Relaxed structures from a DFT study of Y on Si's site in SiC (P63mc)

They can include metastable forms and reference structures, such as a clean host or a free molecule. Learned potentials proposed many of the starting structures, and made any amorphous part.

A periodic cell (C200Si199Y, charge -1), relaxed in HSE06:
400
Lattice="15.3638 0 0 -7.6819 13.3055 0 0 0 20.1123" pbc="T T T"
Si 0 0 0.001
Si 3.073 0 0.001
Si 6.145 0 0.001
Si 9.219 0.001 -0.002
Si 12.29 0.001 -0.002
Si -1.538 2.662 0.001
Si 1.536 2.661 0.001
Si 4.609 2.661 0.001
Si 7.683 2.662 0.001
Si 10.755 2.662 -0.001
Si -3.073 5.322 -0.001
Si -0.001 5.323 -0.002
Si 6.147 5.323 -0.002
Si 9.219 5.322 -0.001
Si -4.609 7.982 0.001
Si -1.537 7.982 -0.002
Si 7.682 7.982 -0.002
Si -6.145 10.645 0.001
Si -3.073 10.645 0.001
C 0 -0.001 1.886
C 3.073 0 1.885
C 6.145 -0.001 1.886
C 9.22 0.001 1.882
C 12.289 0.001 1.882
C -1.538 2.662 1.885
C 1.537 2.661 1.886
C 4.608 2.661 1.886
C 7.683 2.662 1.885
C 10.755 2.661 1.885
C -3.073 5.322 1.885
C -0.001 5.323 1.882
C 3.073 5.325 1.879
C 6.147 5.323 1.882
C 9.218 5.322 1.885
C -4.609 7.982 1.885
C -1.536 7.982 1.882
C 1.537 7.984 1.882
C 4.609 7.984 1.882
C 7.682 7.982 1.882
C -6.146 10.645 1.886
C -3.072 10.645 1.886
C 0.002 10.643 1.879
C 3.073 10.644 1.882
C 6.143 10.643 1.879
Si -0.001 1.775 2.513
Si 3.073 1.771 2.519
Si 6.147 1.775 2.513
Si 9.218 1.774 2.515
Si 12.291 1.774 2.515
Si -1.536 4.436 2.515
Si 1.537 4.439 2.508
Si 4.609 4.439 2.508
Si 7.682 4.436 2.515
Si 10.755 4.435 2.516
Si -3.073 7.096 2.515
Si 0.001 7.097 2.512
Si 3.073 7.097 2.511
Si 6.145 7.097 2.512
Si 9.218 7.096 2.515
Si -4.609 9.756 2.513
Si -1.534 9.756 2.508
Si 1.537 9.757 2.511
Si 4.608 9.757 2.511
Si 7.679 9.756 2.508
Si -6.143 12.42 2.519
Si -3.076 12.42 2.519
Si 0.003 12.417 2.508
Si 3.073 12.418 2.512
Si 6.143 12.417 2.508
C -0.002 1.775 4.4
C 3.073 1.771 4.411
C 6.147 1.775 4.4
C 9.218 1.774 4.405
C 12.291 1.774 4.405
C -1.536 4.436 4.405
C 1.537 4.443 4.393
C 4.609 4.443 4.393
C 7.682 4.436 4.405
C 10.755 4.435 4.407
C -3.072 7.096 4.405
C 0.001 7.097 4.401
C 3.073 7.099 4.402
C 6.144 7.097 4.401
C 9.218 7.096 4.405
C -4.609 9.755 4.4
C -1.53 9.754 4.393
C 1.538 9.756 4.401
C 4.607 9.756 4.401
C 7.675 9.754 4.393
C -6.143 12.42 4.411
C -3.076 12.42 4.411
C 0.006 12.414 4.393
C 3.073 12.417 4.401
C 6.139 12.414 4.393
Si -1.535 2.661 5.029
Si 1.535 2.671 5.014
Si 4.61 2.671 5.014
Si 7.681 2.661 5.03
Si 10.755 2.66 5.029
Si -3.072 5.323 5.029
Si 0.001 5.325 5.025
Si 3.073 5.325 5.023
Si 6.144 5.325 5.025
Si 9.218 5.323 5.029
Si -4.609 7.985 5.03
Si -1.534 7.983 5.025
Si 1.537 7.984 5.025
Si 4.608 7.984 5.025
Si 7.679 7.983 5.025
Si -3.065 10.639 5.014
Si 0.003 10.643 5.023
Si 3.073 10.644 5.025
Si 6.143 10.643 5.023
Si 9.21 10.639 5.014
Si -1.527 13.301 5.014
Si 1.538 13.303 5.025
Si 4.608 13.303 5.025
Si 7.673 13.301 5.014
Si 3.073 0 5.065
C -1.537 2.661 6.915
C 1.533 2.686 6.881
C 4.613 2.687 6.881
C 7.682 2.661 6.915
C 10.755 2.661 6.914
C -3.072 5.323 6.914
C -0.001 5.328 6.907
C 3.073 5.327 6.908
C 6.146 5.328 6.907
C 9.218 5.323 6.914
C -4.609 7.983 6.915
C -1.532 7.98 6.907
C 1.537 7.984 6.91
C 4.608 7.984 6.91
C 7.677 7.98 6.907
C -3.053 10.629 6.881
C 0.004 10.642 6.908
C 3.073 10.643 6.91
C 6.141 10.642 6.908
C 9.198 10.629 6.881
C -1.513 13.296 6.881
C 1.541 13.303 6.907
C 4.604 13.303 6.907
C 7.658 13.296 6.881
C 3.073 0 6.982
Si 1.471 0.925 7.52
Si 4.675 0.925 7.52
Si 7.691 0.884 7.545
Si 10.755 0.884 7.542
Si 13.819 0.884 7.545
Si 3.073 3.548 7.531
Si 9.218 3.548 7.544
Si 12.291 3.548 7.544
Si -0.002 3.558 7.545
Si 6.147 3.558 7.545
Si -1.534 6.211 7.542
Si 1.536 6.211 7.541
Si 4.609 6.211 7.541
Si 7.679 6.211 7.542
Si 10.755 6.209 7.544
Si -3.066 8.864 7.545
Si 0.001 8.87 7.541
Si 3.073 8.87 7.541
Si 6.144 8.87 7.541
Si 9.211 8.865 7.545
Si -4.609 11.456 7.52
Si -1.536 11.531 7.531
Si 1.538 11.531 7.541
Si 4.608 11.531 7.541
Si 7.682 11.531 7.531
C 1.243 1.056 9.316
C 4.903 1.057 9.316
C -4.609 11.194 9.316
C 7.748 0.886 9.435
C 10.755 0.888 9.433
C 13.762 0.886 9.435
C 3.073 3.544 9.426
C -0.032 3.606 9.435
C 6.177 3.606 9.435
C 9.224 3.552 9.434
C 12.285 3.552 9.434
C -1.537 6.209 9.433
C 1.537 6.214 9.433
C 4.608 6.214 9.433
C 7.683 6.209 9.433
C 10.755 6.203 9.434
C -3.039 8.814 9.435
C 9.184 8.814 9.435
C 0.004 8.869 9.433
C 3.073 8.87 9.433
C 6.141 8.869 9.433
C -1.54 11.534 9.426
C 1.54 11.529 9.433
C 4.605 11.529 9.433
C 7.686 11.534 9.426
Y 3.073 0.001 9.967
Si 6.205 0.023 10.039
Si 15.304 0.023 10.039
Si 1.486 2.701 10.039
Si 4.659 2.701 10.039
Si -3.063 10.582 10.04
Si 9.209 10.582 10.04
Si 7.689 2.665 10.051
Si 10.755 2.661 10.054
Si 13.82 2.666 10.051
Si -3.072 5.323 10.054
Si -0.01 5.344 10.058
Si 3.073 5.32 10.052
Si 6.155 5.344 10.058
Si 9.218 5.323 10.054
Si -1.523 7.964 10.058
Si 1.539 7.985 10.055
Si 4.606 7.985 10.055
Si 7.668 7.964 10.058
Si 10.755 7.975 10.051
Si -0.002 10.646 10.052
Si 3.073 10.641 10.055
Si 6.148 10.646 10.052
Si 1.56 13.303 10.058
Si 4.585 13.303 10.058
C -0.001 0 11.941
C 6.146 0 11.941
C -1.537 2.661 11.941
C 1.536 2.662 11.941
C 4.609 2.662 11.941
C 7.682 2.661 11.941
C 10.755 2.661 11.942
C -3.072 5.323 11.942
C 0 5.328 11.946
C 3.073 5.322 11.941
C 6.145 5.328 11.946
C 9.218 5.323 11.942
C -4.609 7.983 11.941
C -1.531 7.981 11.946
C 1.537 7.984 11.943
C 4.608 7.984 11.943
C 7.677 7.981 11.946
C -6.146 10.644 11.941
C -3.072 10.644 11.941
C 0 10.645 11.941
C 3.073 10.644 11.943
C 6.146 10.645 11.941
C 1.541 13.303 11.946
C 4.604 13.303 11.946
C 3.073 0 12.217
Si 0.003 1.772 12.569
Si 3.073 1.777 12.617
Si 6.142 1.772 12.569
Si 9.218 1.773 12.569
Si 12.292 1.773 12.568
Si -1.535 4.435 12.568
Si 1.535 4.433 12.57
Si 4.61 4.433 12.57
Si 7.681 4.435 12.569
Si 10.755 4.435 12.568
Si -3.072 7.098 12.568
Si 0.002 7.097 12.576
Si 3.073 7.095 12.569
Si 6.144 7.097 12.576
Si 9.218 7.098 12.568
Si -4.609 9.761 12.569
Si -1.539 9.758 12.57
Si 1.535 9.758 12.569
Si 4.61 9.758 12.569
Si 7.684 9.758 12.57
Si -6.148 12.417 12.617
Si -3.07 12.417 12.617
Si -0.001 12.421 12.57
Si 3.073 12.417 12.576
Si 6.147 12.421 12.57
C 0.002 1.773 14.469
C 3.073 1.806 14.507
C 6.143 1.773 14.469
C 9.218 1.774 14.463
C 12.291 1.774 14.463
C -1.536 4.435 14.463
C 1.534 4.439 14.465
C 4.611 4.439 14.465
C 7.682 4.435 14.463
C 10.755 4.435 14.462
C -3.073 7.096 14.463
C 0.001 7.097 14.467
C 3.073 7.097 14.463
C 6.145 7.097 14.467
C 9.218 7.096 14.463
C -4.609 9.76 14.469
C -1.534 9.754 14.465
C 1.537 9.757 14.463
C 4.609 9.757 14.463
C 7.679 9.754 14.465
C -6.173 12.403 14.507
C -3.045 12.403 14.507
C 0.004 12.418 14.465
C 3.073 12.417 14.467
C 6.141 12.418 14.465
Si 3.073 0 15.066
Si 9.219 0 15.084
Si 12.29 0 15.084
Si -1.535 2.66 15.083
Si 1.534 2.669 15.099
Si 4.611 2.669 15.099
Si 7.68 2.66 15.083
Si 10.755 2.661 15.082
Si -3.073 5.322 15.082
Si 0 5.323 15.084
Si 3.073 5.322 15.083
Si 6.146 5.323 15.084
Si 9.218 5.322 15.082
Si -4.609 7.986 15.083
Si -1.536 7.983 15.084
Si 1.537 7.984 15.083
Si 4.609 7.984 15.083
Si 7.681 7.983 15.084
Si -3.067 10.639 15.099
Si 0 10.644 15.083
Si 3.073 10.644 15.083
Si 6.145 10.645 15.083
Si 9.212 10.639 15.099
Si -1.528 13.304 15.099
Si 7.674 13.304 15.099
C 3.073 0 16.97
C 6.151 0.003 16.983
C 9.219 0.001 16.971
C 12.291 0.001 16.971
C 15.358 0.003 16.983
C -1.538 2.662 16.972
C 1.531 2.665 16.983
C 4.614 2.665 16.983
C 7.683 2.662 16.972
C 10.755 2.662 16.969
C -3.073 5.322 16.969
C -0.001 5.322 16.971
C 3.073 5.322 16.971
C 6.147 5.322 16.971
C 9.219 5.322 16.969
C -4.609 7.982 16.972
C -1.537 7.983 16.971
C 1.537 7.984 16.97
C 4.609 7.984 16.97
C 7.683 7.983 16.971
C -3.072 10.638 16.983
C 0 10.645 16.971
C 3.073 10.644 16.97
C 6.146 10.645 16.971
C 9.218 10.638 16.983
Si 1.538 0.886 17.6
Si 4.608 0.886 17.6
Si 7.684 0.889 17.604
Si 10.755 0.888 17.598
Si 13.826 0.889 17.604
Si -0.003 3.549 17.604
Si 3.073 3.548 17.602
Si 6.148 3.549 17.604
Si 9.219 3.549 17.598
Si 12.29 3.549 17.598
Si -1.537 6.209 17.598
Si 1.536 6.209 17.597
Si 4.61 6.209 17.597
Si 7.682 6.209 17.598
Si 10.755 6.209 17.598
Si -3.074 8.868 17.604
Si -0.001 8.87 17.597
Si 3.073 8.87 17.598
Si 6.146 8.87 17.597
Si 9.219 8.868 17.604
Si -4.609 11.533 17.6
Si -1.537 11.532 17.602
Si 1.536 11.532 17.597
Si 4.609 11.532 17.597
Si 7.682 11.532 17.602
C 1.536 0.887 19.493
C 4.609 0.887 19.493
C 7.683 0.889 19.495
C 10.755 0.888 19.489
C 13.826 0.889 19.495
C -0.002 3.549 19.495
C 3.073 3.549 19.493
C 6.147 3.549 19.495
C 9.219 3.549 19.49
C 12.29 3.549 19.49
C -1.538 6.209 19.489
C 1.536 6.209 19.489
C 4.61 6.209 19.489
C 7.683 6.209 19.489
C 10.755 6.208 19.49
C -3.073 8.868 19.495
C 0 8.87 19.489
C 3.073 8.87 19.489
C 6.146 8.87 19.489
C 9.219 8.868 19.495
C -4.609 11.532 19.493
C -1.536 11.531 19.493
C 1.537 11.532 19.489
C 4.609 11.532 19.489
C 7.681 11.531 19.493
Si 3.073 5.323 20.109
Si 1.536 7.983 20.109
Si 4.609 7.983 20.109
Si 0.001 10.644 20.109
Si 3.073 10.645 20.109
Si 6.145 10.644 20.109

A periodic cell (C200Si199Y, charge +1), relaxed in DD-r2SCAN (15.1% exact exchange):
400
Lattice="15.3472 0 0 -7.6736 13.291 0 0 0 20.0951" pbc="T T T"
Si 0 0 -0.001
Si 3.069 0 -0.001
Si 6.139 0 -0.001
Si -1.537 2.659 -0.002
Si 1.534 2.659 -0.002
Si 4.604 2.659 -0.002
Si 7.675 2.659 -0.002
Si -3.07 5.317 -0.002
Si 9.209 5.317 -0.002
Si -4.604 7.974 0
Si -1.535 7.974 -0.002
Si 7.674 7.974 -0.002
Si -6.139 10.633 0.001
Si -3.07 10.633 0.001
C 0 0 1.886
C 3.069 0.001 1.886
C 6.138 0 1.886
C 9.209 0.001 1.88
C 12.276 0.001 1.88
C -1.537 2.66 1.882
C 1.535 2.66 1.885
C 4.603 2.66 1.885
C 7.675 2.66 1.882
C 10.743 2.659 1.883
C -3.07 5.318 1.883
C -0.002 5.319 1.881
C 3.069 5.32 1.878
C 6.14 5.319 1.881
C 9.209 5.318 1.883
C -4.604 7.975 1.884
C -1.535 7.975 1.882
C 1.535 7.976 1.881
C 4.604 7.976 1.881
C 7.674 7.975 1.882
C -6.139 10.635 1.887
C -3.07 10.635 1.887
C 0.001 10.632 1.879
C 3.069 10.633 1.881
C 6.137 10.632 1.879
Si -0.003 1.775 2.504
Si 3.069 1.771 2.508
Si 6.142 1.775 2.504
Si 9.209 1.773 2.507
Si 12.276 1.773 2.507
Si -1.536 4.433 2.508
Si 1.534 4.437 2.501
Si 4.604 4.437 2.501
Si 7.674 4.432 2.508
Si 10.743 4.432 2.51
Si -3.07 7.09 2.51
Si 0 7.091 2.507
Si 3.069 7.091 2.507
Si 6.139 7.091 2.507
Si 9.208 7.09 2.51
Si -4.604 9.746 2.51
Si -1.533 9.746 2.506
Si 1.535 9.747 2.507
Si 4.603 9.747 2.507
Si 7.671 9.746 2.506
Si -6.136 12.407 2.512
Si -3.073 12.407 2.512
Si 0.004 12.403 2.502
Si 3.069 12.404 2.506
Si 6.135 12.403 2.502
C -0.003 1.775 4.394
C 3.069 1.773 4.409
C 6.141 1.775 4.394
C 9.209 1.772 4.399
C 12.276 1.772 4.399
C -1.536 4.433 4.4
C 1.534 4.442 4.389
C 4.604 4.442 4.389
C 7.674 4.433 4.4
C 10.743 4.431 4.401
C -3.07 7.09 4.402
C 0 7.092 4.397
C 3.069 7.092 4.398
C 6.138 7.092 4.397
C 9.208 7.09 4.402
C -4.604 9.747 4.4
C -1.531 9.747 4.394
C 1.536 9.747 4.399
C 4.602 9.747 4.399
C 7.669 9.747 4.394
C -6.136 12.409 4.414
C -3.073 12.409 4.414
C 0.007 12.401 4.39
C 3.069 12.403 4.396
C 6.131 12.401 4.39
Si 3.069 0.004 5.036
Si 1.529 2.675 4.992
Si 4.609 2.675 4.992
Si 7.677 2.661 5.015
Si 10.743 2.66 5.019
Si 13.808 2.661 5.015
Si -3.071 5.319 5.02
Si -0.002 5.324 5.013
Si 3.069 5.324 5.013
Si 6.141 5.324 5.013
Si 9.209 5.319 5.02
Si -4.604 7.975 5.022
Si -1.534 7.976 5.017
Si 1.535 7.976 5.018
Si 4.604 7.976 5.018
Si 7.672 7.976 5.017
Si -3.064 10.626 5.011
Si 0.003 10.63 5.016
Si 3.069 10.632 5.018
Si 6.135 10.63 5.016
Si 9.202 10.626 5.011
Si -1.52 13.288 4.994
Si 1.539 13.29 5.013
Si 4.6 13.29 5.013
Si 7.658 13.288 4.994
C 1.526 2.691 6.874
C 4.613 2.691 6.874
C 7.677 2.661 6.904
C 10.743 2.658 6.905
C 13.809 2.661 6.904
C -3.07 5.318 6.906
C -0.003 5.327 6.899
C 3.069 5.321 6.903
C 6.141 5.327 6.899
C 9.208 5.318 6.906
C -4.604 7.977 6.909
C -1.532 7.974 6.902
C 1.535 7.976 6.904
C 4.603 7.976 6.904
C 7.67 7.974 6.902
C -3.055 10.624 6.887
C 0.004 10.631 6.904
C 3.069 10.631 6.904
C 6.135 10.631 6.904
C 9.193 10.624 6.887
C -1.504 13.282 6.873
C 1.542 13.288 6.899
C 4.597 13.288 6.899
C 7.643 13.282 6.873
C 3.069 0.013 7.007
Si 1.454 0.932 7.445
Si 4.684 0.932 7.446
Si 7.696 0.887 7.522
Si 10.743 0.886 7.529
Si 13.79 0.887 7.522
Si 9.213 3.549 7.533
Si 12.273 3.549 7.533
Si -0.015 3.565 7.52
Si 3.069 3.554 7.514
Si 6.153 3.565 7.52
Si -1.537 6.207 7.532
Si 1.533 6.207 7.531
Si 4.605 6.207 7.531
Si 7.675 6.207 7.532
Si 10.743 6.204 7.536
Si -3.063 8.851 7.538
Si 0.001 8.858 7.533
Si 3.069 8.86 7.533
Si 6.137 8.858 7.533
Si 9.201 8.851 7.538
Si -4.604 11.437 7.529
Si -1.53 11.512 7.524
Si 1.538 11.516 7.532
Si 4.601 11.516 7.532
Si 7.668 11.512 7.524
C 1.141 1.098 9.294
C 4.997 1.098 9.294
C 7.727 0.893 9.417
C 10.743 0.888 9.422
C 13.758 0.893 9.417
C 3.069 3.528 9.418
C 9.215 3.548 9.424
C 12.27 3.548 9.424
C -0.036 3.584 9.416
C 6.174 3.584 9.416
C -1.536 6.199 9.423
C 1.536 6.201 9.424
C 4.603 6.201 9.424
C 7.675 6.199 9.423
C 10.743 6.198 9.425
C -3.045 8.819 9.427
C 9.184 8.819 9.427
C 0.003 8.855 9.425
C 3.069 8.858 9.425
C 6.135 8.855 9.425
C -4.604 11.263 9.353
C -1.537 11.514 9.421
C 1.537 11.514 9.425
C 4.601 11.514 9.425
C 7.675 11.514 9.421
Y 3.069 0.117 9.856
Si 10.743 2.659 10.049
Si 9.211 5.318 10.049
Si 12.275 5.318 10.049
Si 1.538 7.976 10.05
Si 4.6 7.976 10.05
Si 10.743 7.965 10.048
Si 3.069 10.625 10.05
Si 7.694 2.667 10.05
Si 13.791 2.667 10.05
Si 1.487 2.756 10.078
Si 4.651 2.756 10.078
Si -0.009 5.344 10.055
Si 3.069 5.329 10.052
Si 6.148 5.344 10.055
Si -1.525 7.959 10.053
Si 7.663 7.959 10.053
Si -3.063 10.579 10.052
Si 0.007 10.621 10.05
Si 6.131 10.621 10.05
Si 9.201 10.579 10.052
Si -1.427 13.26 10.076
Si 1.562 13.279 10.055
Si 4.576 13.279 10.055
Si 7.565 13.26 10.076
C 1.533 2.659 11.941
C 4.605 2.659 11.941
C 7.675 2.657 11.93
C 10.743 2.656 11.931
C 13.81 2.657 11.93
C -3.07 5.315 11.931
C 0 5.318 11.935
C 3.069 5.314 11.933
C 6.138 5.318 11.935
C 9.208 5.315 11.931
C -1.531 7.97 11.935
C 1.535 7.972 11.933
C 4.603 7.972 11.933
C 7.67 7.97 11.935
C 10.743 7.972 11.932
C -3.067 10.627 11.936
C 0 10.629 11.933
C 3.069 10.63 11.933
C 6.138 10.629 11.933
C 9.206 10.627 11.936
C -1.531 13.286 11.94
C 1.537 13.287 11.935
C 4.601 13.287 11.935
C 7.669 13.286 11.94
C 3.069 0 12.109
Si -0.007 1.771 12.569
Si 3.069 1.764 12.606
Si 6.146 1.77 12.569
Si 9.211 1.77 12.564
Si 12.275 1.77 12.564
Si -1.537 4.432 12.564
Si 1.533 4.438 12.575
Si 4.605 4.438 12.575
Si 7.675 4.432 12.564
Si 10.743 4.43 12.562
Si -3.07 7.088 12.563
Si 0 7.09 12.569
Si 3.069 7.09 12.565
Si 6.138 7.09 12.569
Si 9.208 7.088 12.563
Si -4.604 9.743 12.566
Si -1.535 9.742 12.567
Si 1.535 9.743 12.564
Si 4.603 9.743 12.564
Si 7.674 9.742 12.567
Si -6.132 12.398 12.594
Si -3.077 12.398 12.593
Si 0.007 12.397 12.574
Si 3.069 12.399 12.569
Si 6.132 12.397 12.574
C 10.743 4.429 14.45
C 0.001 1.77 14.455
C 3.069 1.792 14.484
C 6.137 1.77 14.455
C 9.208 1.771 14.451
C 12.278 1.771 14.451
C -1.535 4.429 14.451
C 1.533 4.432 14.457
C 4.605 4.432 14.457
C 7.673 4.429 14.451
C -3.07 7.087 14.452
C 0 7.087 14.455
C 3.069 7.087 14.452
C 6.138 7.087 14.455
C 9.208 7.087 14.452
C -4.604 9.747 14.456
C -1.533 9.743 14.455
C 1.535 9.745 14.452
C 4.603 9.745 14.452
C 7.671 9.743 14.455
C -6.156 12.394 14.479
C -3.053 12.394 14.479
C 0.003 12.402 14.457
C 3.069 12.403 14.455
C 6.135 12.402 14.457
Si 9.21 -0.001 15.076
Si 12.276 -0.001 15.076
Si -1.536 2.657 15.075
Si 1.532 2.663 15.088
Si 4.606 2.663 15.088
Si 7.674 2.657 15.075
Si 10.743 2.658 15.073
Si -3.071 5.316 15.073
Si -0.003 5.317 15.077
Si 3.069 5.318 15.078
Si 6.141 5.317 15.077
Si 9.209 5.316 15.073
Si -4.604 7.974 15.075
Si -1.535 7.973 15.075
Si 1.534 7.974 15.075
Si 4.604 7.974 15.075
Si 7.674 7.973 15.075
Si -3.066 10.627 15.085
Si 0 10.629 15.077
Si 3.069 10.63 15.075
Si 6.138 10.629 15.077
Si 9.204 10.627 15.085
Si -4.604 13.288 15.071
Si -1.531 13.287 15.086
Si 7.669 13.287 15.086
C 3.069 -0.001 16.959
C 6.142 0.001 16.965
C 9.208 0 16.958
C 12.277 0 16.958
C 15.344 0.001 16.965
C -1.536 2.658 16.958
C 1.531 2.66 16.966
C 4.607 2.66 16.966
C 7.674 2.658 16.958
C 10.743 2.658 16.955
C -3.07 5.316 16.956
C -0.001 5.316 16.958
C 3.069 5.316 16.958
C 6.14 5.316 16.958
C 9.208 5.316 16.956
C -4.604 7.973 16.958
C -1.536 7.973 16.958
C 1.535 7.974 16.956
C 4.604 7.974 16.956
C 7.674 7.973 16.958
C -3.07 10.629 16.965
C 0 10.632 16.958
C 3.069 10.632 16.956
C 6.138 10.632 16.958
C 9.208 10.629 16.965
Si 1.535 0.885 17.588
Si 4.604 0.885 17.588
Si 7.675 0.887 17.589
Si 10.743 0.886 17.585
Si 13.811 0.887 17.589
Si -0.003 3.545 17.589
Si 3.069 3.544 17.588
Si 6.141 3.545 17.589
Si 9.209 3.545 17.584
Si 12.277 3.545 17.584
Si -1.536 6.202 17.585
Si 1.533 6.202 17.585
Si 4.605 6.202 17.585
Si 7.675 6.202 17.585
Si 10.743 6.202 17.584
Si -3.07 8.859 17.589
Si -0.001 8.859 17.585
Si 3.069 8.86 17.584
Si 6.139 8.859 17.585
Si 9.209 8.859 17.589
Si -4.604 11.518 17.588
Si -1.535 11.518 17.588
Si 1.535 11.518 17.585
Si 4.604 11.518 17.585
Si 7.673 11.518 17.588
C 1.535 0.886 19.478
C 4.604 0.886 19.478
C 7.674 0.887 19.477
C 10.743 0.887 19.473
C 13.812 0.887 19.477
C -0.002 3.545 19.477
C 3.069 3.545 19.476
C 6.14 3.545 19.477
C 9.209 3.545 19.473
C 12.277 3.545 19.473
C -1.536 6.203 19.474
C 1.534 6.203 19.473
C 4.605 6.203 19.473
C 7.674 6.203 19.474
C 10.743 6.203 19.474
C -3.07 8.86 19.478
C -0.001 8.86 19.473
C 3.069 8.861 19.473
C 6.139 8.86 19.473
C 9.208 8.86 19.478
C -4.604 11.519 19.478
C -1.535 11.519 19.477
C 1.535 11.519 19.473
C 4.603 11.519 19.473
C 7.673 11.519 19.477
Si 9.209 0.001 20.092
Si 12.276 0.001 20.092
Si 10.743 2.659 20.093
Si -0.002 5.318 20.092
Si 3.069 5.318 20.09
Si 6.14 5.318 20.092
Si 1.534 7.975 20.092
Si 4.604 7.975 20.092
Si 0.001 10.632 20.091
Si 3.069 10.633 20.092
Si 6.138 10.632 20.091
